Relaxed crystal structures

Sc8Ni2Ru (C2/m), relaxed in r2SCAN:
{"group": "C2/m", "cell": {"a": 15.67, "b": 4.672, "c": 6.226, "beta": 108.55}, "sites": [["Sc", "4i", 0.0971, 0, 0.4516], ["Sc", "4i", 0.1708, 0, 0.9725], ["Sc", "4i", 0.3047, 0, 0.6921], ["Sc", "4i", 0.4666, 0, 0.2067], ["Ni", "4i", 0.3167, 0, 0.3039], ["Ru", "2a", 0, 0, 0]]}

Sc8OsCu2 (C2/m), relaxed in r2SCAN:
{"group": "C2/m", "cell": {"a": 15.826, "b": 4.755, "c": 6.291, "beta": 109.54}, "sites": [["Sc", "4i", 0.0959, 0, 0.4432], ["Sc", "4i", 0.1688, 0, 0.972], ["Sc", "4i", 0.3073, 0, 0.6972], ["Sc", "4i", 0.4694, 0, 0.2038], ["Os", "2a", 0, 0, 0], ["Cu", "4i", 0.3188, 0, 0.2995]]}

Sc8OsAg2 (C2/m), relaxed in r2SCAN:
{"group": "C2/m", "cell": {"a": 15.97, "b": 4.871, "c": 6.466, "beta": 109.94}, "sites": [["Sc", "4i", 0.0957, 0, 0.4306], ["Sc", "4i", 0.1617, 0, 0.9596], ["Sc", "4i", 0.3074, 0, 0.7137], ["Sc", "4i", 0.4739, 0, 0.2034], ["Os", "2a", 0, 0, 0], ["Ag", "4i", 0.3185, 0, 0.3042]]}

Sc8OsAu2 (C2/m), relaxed in r2SCAN:
{"group": "C2/m", "cell": {"a": 15.974, "b": 4.804, "c": 6.443, "beta": 109.92}, "sites": [["Sc", "4i", 0.0969, 0, 0.4356], ["Sc", "4i", 0.1623, 0, 0.9572], ["Sc", "4i", 0.306, 0, 0.7128], ["Sc", "4i", 0.4736, 0, 0.2045], ["Os", "2a", 0, 0, 0], ["Au", "4i", 0.318, 0, 0.3046]]}

Sc8OsPt2 (C2/m), relaxed in r2SCAN:
{"group": "C2/m", "cell": {"a": 15.888, "b": 4.693, "c": 6.4, "beta": 109.1}, "sites": [["Sc", "4i", 0.0981, 0, 0.4435], ["Sc", "4i", 0.1646, 0, 0.9569], ["Sc", "4i", 0.3037, 0, 0.7084], ["Sc", "4i", 0.4716, 0, 0.2068], ["Os", "2a", 0, 0, 0], ["Pt", "4i", 0.3167, 0, 0.3078]]}

Sc8PtAu2 (C2/m), relaxed in r2SCAN:
{"group": "C2/m", "cell": {"a": 16.159, "b": 4.782, "c": 6.422, "beta": 108.36}, "sites": [["Sc", "4i", 0.0923, 0, 0.4452], ["Sc", "4i", 0.1638, 0, 0.9622], ["Sc", "4i", 0.302, 0, 0.6986], ["Sc", "4i", 0.4745, 0, 0.2213], ["Pt", "2a", 0, 0, 0], ["Au", "4i", 0.3169, 0, 0.2926]]}

Sc8RePt2 (C2/m), relaxed in r2SCAN:
{"group": "C2/m", "cell": {"a": 15.884, "b": 4.699, "c": 6.432, "beta": 108.65}, "sites": [["Sc", "4i", 0.0976, 0, 0.4472], ["Sc", "4i", 0.1648, 0, 0.9556], ["Sc", "4i", 0.3049, 0, 0.7085], ["Sc", "4i", 0.4714, 0, 0.2067], ["Re", "2a", 0, 0, 0], ["Pt", "4i", 0.3152, 0, 0.3081]]}

Sc8ReAu2 (C2/m), relaxed in r2SCAN:
{"group": "C2/m", "cell": {"a": 15.984, "b": 4.807, "c": 6.464, "beta": 109.54}, "sites": [["Sc", "4i", 0.0972, 0, 0.4382], ["Sc", "4i", 0.1624, 0, 0.9553], ["Sc", "4i", 0.308, 0, 0.7161], ["Sc", "4i", 0.4734, 0, 0.2054], ["Re", "2a", 0, 0, 0], ["Au", "4i", 0.3167, 0, 0.3055]]}

Sc8Pd2Pt (C2/m), relaxed in r2SCAN:
{"group": "C2/m", "cell": {"a": 15.987, "b": 4.771, "c": 6.383, "beta": 108.56}, "sites": [["Sc", "4i", 0.0946, 0, 0.4491], ["Sc", "4i", 0.1673, 0, 0.9668], ["Sc", "4i", 0.302, 0, 0.697], ["Sc", "4i", 0.4707, 0, 0.2169], ["Pt", "2a", 0, 0, 0], ["Pd", "4i", 0.3169, 0, 0.299]]}

Sc8OsAu2 (C2/m), relaxed in r2SCANh:
{"group": "C2/m", "cell": {"a": 15.941, "b": 4.817, "c": 6.432, "beta": 109.96}, "sites": [["Sc", "4i", 0.0981, 0, 0.4358], ["Sc", "4i", 0.1625, 0, 0.9576], ["Sc", "4i", 0.3064, 0, 0.7145], ["Sc", "4i", 0.4737, 0, 0.2045], ["Os", "2a", 0, 0, 0], ["Au", "4i", 0.3183, 0, 0.3054]]}
